Relaxed structures: P4mm BaTiO3(100) on I-42d CuInTe2(001)

5 cells of BaTiO3(100) on 2 of CuInTe2(001), with [012] along [110]; the film is strained by −1.2% and −2.8% in the plane and +3.4% along its normal. The learned potential PET-MAD placed the film on the substrate, for up to three pairs of terminations. DFT then relaxed up to 6 Å on each side of the interface, with the rest of the substrate held and the rest of the film rigid, and the same atoms of each slab alone.

The strained slab of P4mm BaTiO3(100) alone (25 Ba, 75 O and 25 Ti atoms), relaxed in r2SCAN+rVV10:
125
Lattice="6.2088 6.2088 0 -6.2088 6.2088 0 0 0 32" pbc="T T F"
O -1.352 1.881 6.816
O 1.117 3.116 6.817
O -2.608 4.358 6.817
O 3.615 4.364 6.816
O -0.11 5.606 6.816
O -3.835 6.848 6.816
O 2.359 6.841 6.817
O -1.366 8.083 6.817
O 1.132 9.332 6.816
O -0.124 11.808 6.817
Ti -0.687 3.639 6.976
Ti -4.412 4.881 6.976
Ti 4.28 6.122 6.976
Ti 0.555 7.364 6.976
Ti -3.17 8.606 6.976
O -0.715 3.695 8.817
O -4.441 4.936 8.817
O 4.252 6.178 8.817
O 0.527 7.42 8.818
O -3.199 8.662 8.818
Ba 0.538 1.19 8.855
Ba 1.78 4.915 8.856
Ba -1.945 6.157 8.856
Ba 3.022 8.64 8.856
Ba -0.704 9.882 8.855
O -1.338 1.838 10.889
O 1.14 3.078 10.889
O -2.585 4.32 10.889
O 3.629 4.322 10.889
O -0.096 5.563 10.889
O -3.822 6.805 10.889
O 2.382 6.804 10.889
O -1.344 8.045 10.889
O 1.145 9.289 10.889
O -0.102 11.771 10.889
Ti -0.686 3.648 10.983
Ti -4.411 4.89 10.983
Ti 4.281 6.132 10.983
Ti 0.556 7.373 10.983
Ti -3.169 8.615 10.983
O -0.705 3.665 12.859
O -4.431 4.907 12.859
O 4.262 6.148 12.859
O 0.536 7.39 12.859
O -3.189 8.632 12.859
Ba 0.536 1.212 13
Ba 1.778 4.938 13
Ba -1.947 6.179 13
Ba 3.02 8.663 13
Ba -0.705 9.905 13
O -1.325 1.767 14.974
O 1.163 3.023 14.975
O -2.562 4.265 14.975
O 3.642 4.251 14.974
O -0.083 5.492 14.974
O -3.808 6.734 14.974
O 2.405 6.749 14.975
O -1.32 7.99 14.975
O 1.159 9.218 14.974
O -0.079 11.716 14.975
Ti -0.71 3.739 15.129
Ti -4.435 4.981 15.129
Ti 4.257 6.223 15.129
Ti 0.532 7.464 15.129
Ti -3.193 8.706 15.129
O -0.705 3.665 16.971
O -4.431 4.907 16.971
O 4.262 6.148 16.971
O 0.536 7.39 16.971
O -3.189 8.632 16.971
Ba 0.536 1.212 17.112
Ba 1.778 4.938 17.112
Ba -1.947 6.179 17.112
Ba 3.02 8.663 17.112
Ba -0.705 9.905 17.112
O -1.325 1.767 19.086
O 1.163 3.023 19.087
O -2.562 4.265 19.087
O 3.642 4.251 19.086
O -0.083 5.492 19.086
O -3.808 6.734 19.086
O 2.405 6.749 19.087
O -1.32 7.99 19.087
O 1.159 9.218 19.086
O -0.079 11.716 19.087
Ti -0.71 3.739 19.241
Ti -4.435 4.981 19.241
Ti 4.257 6.223 19.241
Ti 0.532 7.464 19.241
Ti -3.193 8.706 19.241
O -0.706 3.678 21.127
O -4.431 4.92 21.127
O 4.261 6.162 21.127
O 0.536 7.404 21.127
O -3.19 8.645 21.127
Ba 0.536 1.211 21.155
Ba 1.778 4.936 21.155
Ba -1.948 6.178 21.155
Ba 3.019 8.661 21.155
Ba -0.706 9.903 21.155
O -1.328 1.821 23.218
O 1.156 3.065 23.218
O -2.569 4.306 23.218
O 3.639 4.304 23.218
O -0.086 5.546 23.218
O -3.812 6.788 23.218
O 2.398 6.79 23.218
O -1.328 8.032 23.218
O 1.155 9.271 23.218
O -0.086 11.757 23.218
Ti -0.698 3.687 23.274
Ti -4.423 4.929 23.274
Ti 4.269 6.17 23.274
Ti 0.544 7.412 23.274
Ti -3.181 8.654 23.274
Ba 0.538 1.2 25.145
Ba 1.78 4.925 25.145
Ba -1.945 6.167 25.145
Ba 3.022 8.65 25.145
Ba -0.703 9.892 25.145
O -0.705 3.685 25.157
O -4.43 4.927 25.157
O 4.262 6.169 25.157
O 0.537 7.41 25.157
O -3.188 8.652 25.157

The interface (25 Ba, 16 Cu, 16 In, 75 O, 32 Te and 25 Ti atoms), relaxed in r2SCAN+rVV10:
189
Lattice="6.2088 6.2088 0 -6.2088 6.2088 0 0 0 60.48" pbc="T T F"
Te 1.667 4.446 7.048
Te 1.667 10.655 7.048
Cu 0.487 3.672 9.077
Cu 0.487 9.881 9.077
In -3.581 5.711 9.167
In 2.628 5.711 9.167
Te 1.563 1.746 10.483
Te -1.471 4.439 10.535
Te 1.563 7.954 10.483
Te -1.471 10.648 10.535
In 0.004 0.044 12.104
Cu -3.09 3.091 12.055
In 0.004 6.253 12.104
Cu -3.09 9.3 12.055
Te -4.444 4.657 13.631
Te 1.765 4.657 13.631
Te -1.765 7.761 13.631
Te 4.444 7.761 13.631
In 0 3.104 15.182
Cu -3.104 6.209 15.182
Cu 3.104 6.209 15.182
In 0 9.313 15.182
Te -1.552 4.869 16.732
Te 4.657 4.869 16.732
Te -4.657 7.548 16.732
Te 1.552 7.548 16.732
Cu 0 0 18.283
In -3.104 3.104 18.283
In 3.104 3.104 18.283
Cu 0 6.209 18.283
Te -1.34 1.552 19.834
Te 1.34 4.657 19.834
Te -1.34 7.761 19.834
Te 1.34 10.865 19.834
Cu 0 3.104 21.385
In -3.104 6.209 21.385
In 3.104 6.209 21.385
Cu 0 9.313 21.385
Te 1.552 1.765 22.936
Te -1.552 4.444 22.936
Te 1.552 7.973 22.936
Te -1.552 10.653 22.936
In 0 0 24.486
Cu -3.104 3.104 24.486
Cu 3.104 3.104 24.486
In 0 6.209 24.486
Te -4.444 4.657 26.037
Te 1.765 4.657 26.037
Te -1.765 7.761 26.037
Te 4.444 7.761 26.037
Cu 3.178 6.151 27.506
In -0.017 9.374 27.533
In -0.013 3.153 27.669
Cu -3.202 6.27 27.664
Te 1.527 7.503 28.919
Te 4.438 4.613 29.105
Te -1.727 4.785 29.3
Te -4.606 7.731 29.282
Cu 5.906 6.42 30.147
Cu -0.085 6.249 30.454
In 3.681 8.355 30.698
In -2.34 8.793 31.447
Te 4.555 5.747 32.188
Te 0.874 7.8 32.197
O 4.534 6.365 34.104
O 0.762 7.562 34.196
Ba 0.825 1.353 34.623
Ba 2.01 5.056 34.636
Ba -1.703 6.314 34.637
O -0.436 3.841 34.705
O -4.157 5.093 34.724
O -2.917 8.803 34.705
Ba 3.316 8.86 34.661
Ba -0.4 10.032 34.721
O 2.671 6.943 36.48
O -1.083 1.94 36.553
O 1.435 3.214 36.627
Ti -0.436 3.848 36.618
O -2.3 4.473 36.636
O 3.918 4.514 36.566
Ti -4.149 5.105 36.63
O 0.214 5.735 36.56
O -3.539 6.952 36.632
O -0.994 8.161 36.578
Ti -2.937 8.814 36.619
O 1.429 9.378 36.583
O 0.125 11.94 36.573
Ti 4.519 6.333 36.84
Ti 0.812 7.565 36.84
O -0.433 3.844 38.619
O -4.188 5.081 38.627
O 4.508 6.342 38.637
O 0.839 7.557 38.639
O -2.886 8.832 38.624
Ba 0.836 1.383 38.71
Ba 2.013 5.02 38.724
Ba -1.727 6.319 38.711
Ba 3.307 8.886 38.725
Ba -0.445 10.057 38.726
O -1.034 1.995 40.696
O 1.464 3.233 40.694
O -2.262 4.475 40.694
O 3.933 4.479 40.696
O 0.207 5.721 40.696
O -3.518 6.962 40.696
O 2.705 6.958 40.694
O -1.02 8.2 40.694
O 1.449 9.446 40.696
O 0.222 11.925 40.694
Ti -0.508 3.848 40.85
Ti -4.234 5.09 40.85
Ti 4.459 6.331 40.85
Ti 0.733 7.573 40.85
Ti -2.992 8.815 40.85
O -0.434 3.852 42.692
O -4.159 5.094 42.692
O 4.533 6.336 42.692
O 0.808 7.577 42.692
O -2.918 8.819 42.692
Ba 0.777 1.369 42.833
Ba 2.018 5.094 42.833
Ba -1.707 6.336 42.833
Ba 3.26 8.819 42.833
Ba -0.465 10.061 42.833
O -1.034 1.995 44.807
O 1.464 3.233 44.806
O -2.262 4.475 44.806
O 3.933 4.479 44.807
O 0.207 5.721 44.807
O -3.518 6.962 44.807
O 2.705 6.958 44.806
O -1.02 8.2 44.806
O 1.449 9.446 44.807
O 0.222 11.925 44.806
Ti -0.508 3.848 44.962
Ti -4.234 5.09 44.962
Ti 4.459 6.331 44.962
Ti 0.733 7.573 44.962
Ti -2.992 8.815 44.962
O -0.434 3.852 46.804
O -4.159 5.094 46.804
O 4.533 6.336 46.804
O 0.808 7.577 46.804
O -2.918 8.819 46.804
Ba 0.777 1.369 46.944
Ba 2.018 5.094 46.944
Ba -1.707 6.336 46.944
Ba 3.26 8.819 46.944
Ba -0.465 10.061 46.944
O -1.067 1.987 48.896
O 1.422 3.225 48.896
O -2.303 4.467 48.896
O 3.9 4.47 48.896
O 0.175 5.712 48.896
O -3.55 6.954 48.896
O 2.664 6.951 48.896
O -1.061 8.192 48.896
O 1.417 9.437 48.896
O 0.18 11.918 48.896
Ti -0.461 3.861 48.954
Ti -4.186 5.102 48.954
Ti 4.506 6.344 48.954
Ti 0.781 7.586 48.954
Ti -2.944 8.828 48.954
O -0.44 3.857 50.91
O -4.165 5.099 50.91
O 4.527 6.341 50.91
O 0.802 7.582 50.91
O -2.923 8.824 50.91
Ba 0.778 1.366 50.984
Ba 2.02 5.091 50.984
Ba -1.705 6.333 50.984
Ba 3.262 8.817 50.984
Ba -0.463 10.058 50.984
Ti -0.542 3.812 52.838
Ti -4.267 5.054 52.838
Ti 4.425 6.296 52.838
Ti 0.7 7.537 52.838
Ti -3.025 8.779 52.838
O -0.999 2.039 52.945
O 3.968 4.523 52.945
O 0.243 5.765 52.945
O -3.483 7.006 52.945
O 1.484 9.49 52.945
O 1.503 3.25 52.951
O -2.222 4.492 52.951
O 2.745 6.976 52.951
O -0.98 8.217 52.951
O 0.262 11.943 52.951

The strained slab of P4mm BaTiO3(100) alone (25 Ba, 75 O and 25 Ti atoms), relaxed in r2SCAN+rVV10:
125
Lattice="6.2088 6.2088 0 -6.2088 6.2088 0 0 0 32" pbc="T T F"
Ba 0.272 1.848 6.909
O 2.744 3.086 6.887
O -0.982 4.328 6.887
O -4.707 5.57 6.887
Ba 1.513 5.573 6.909
Ba -2.212 6.815 6.909
O 3.985 6.812 6.887
O 0.26 8.053 6.887
Ba 2.755 9.299 6.909
Ba -0.97 10.54 6.909
O -1.601 2.465 8.824
Ti 2.756 3.092 8.843
O 0.882 3.708 8.823
Ti -0.969 4.334 8.843
O -2.843 4.95 8.823
O 3.366 4.949 8.824
Ti -4.694 5.576 8.843
O -0.36 6.191 8.824
O 5.849 6.192 8.823
Ti 3.998 6.818 8.843
O -4.085 7.432 8.824
O 2.124 7.433 8.823
Ti 0.273 8.059 8.843
O -1.601 8.675 8.823
O 0.882 9.916 8.824
O 2.751 3.087 10.841
O -0.974 4.329 10.841
O -4.699 5.571 10.841
O 3.993 6.812 10.841
O 0.268 8.054 10.841
Ba 0.259 1.848 10.889
Ba 1.501 5.573 10.889
Ba -2.224 6.815 10.889
Ba 2.743 9.298 10.889
Ba -0.983 10.54 10.889
O -1.575 2.473 12.855
O 0.923 3.71 12.854
O -2.802 4.952 12.854
O 3.392 4.956 12.855
O -0.333 6.198 12.855
O 5.89 6.194 12.854
O -4.059 7.44 12.855
O 2.165 7.436 12.854
O -1.561 8.677 12.854
O 0.908 9.923 12.855
Ti 2.676 3.083 13.009
Ti -1.049 4.325 13.009
Ti -4.774 5.567 13.009
Ti 3.918 6.809 13.009
Ti 0.193 8.05 13.009
O 2.751 3.088 14.851
O -0.975 4.329 14.851
O -4.7 5.571 14.851
O 3.992 6.813 14.851
O 0.267 8.055 14.851
Ba 0.236 1.846 14.992
Ba 1.478 5.571 14.992
Ba -2.248 6.813 14.992
Ba 2.719 9.296 14.992
Ba -1.006 10.538 14.992
O -1.575 2.473 16.967
O 0.923 3.71 16.965
O -2.802 4.952 16.965
O 3.392 4.956 16.967
O -0.333 6.198 16.967
O 5.89 6.194 16.965
O -4.059 7.44 16.967
O 2.165 7.436 16.965
O -1.561 8.677 16.965
O 0.908 9.923 16.967
Ti 2.676 3.083 17.121
Ti -1.049 4.325 17.121
Ti -4.774 5.567 17.121
Ti 3.918 6.809 17.121
Ti 0.193 8.05 17.121
O 2.751 3.088 18.963
O -0.975 4.329 18.963
O -4.7 5.571 18.963
O 3.992 6.813 18.963
O 0.267 8.055 18.963
Ba 0.236 1.846 19.104
Ba 1.478 5.571 19.104
Ba -2.248 6.813 19.104
Ba 2.719 9.296 19.104
Ba -1.006 10.538 19.104
O -1.607 2.464 21.055
Ti 2.724 3.096 21.113
O 0.882 3.703 21.056
Ti -1.001 4.338 21.113
O -2.844 4.944 21.056
O 3.36 4.948 21.055
Ti -4.726 5.58 21.113
O -0.365 6.189 21.055
O 5.849 6.186 21.056
Ti 3.966 6.821 21.113
O -4.091 7.431 21.055
O 2.123 7.428 21.056
Ti 0.241 8.063 21.113
O -1.602 8.67 21.056
O 0.876 9.915 21.055
Ba 0.238 1.843 23.143
O 2.745 3.092 23.069
O -0.98 4.334 23.069
O -4.706 5.576 23.069
Ba 1.48 5.569 23.143
Ba -2.246 6.81 23.143
O 3.987 6.818 23.069
O 0.262 8.06 23.069
Ba 2.721 9.294 23.143
Ba -1.004 10.536 23.143
Ti 2.643 3.048 24.997
Ti -1.082 4.29 24.997
Ti -4.808 5.531 24.997
Ti 3.885 6.773 24.997
Ti 0.159 8.015 24.997
O -1.54 2.517 25.105
O 0.963 3.728 25.111
O -2.763 4.969 25.111
O 3.427 5 25.105
O -0.298 6.242 25.105
O 5.93 6.211 25.111
O -4.023 7.484 25.105
O 2.204 7.453 25.111
O -1.521 8.695 25.111
O 0.944 9.967 25.105
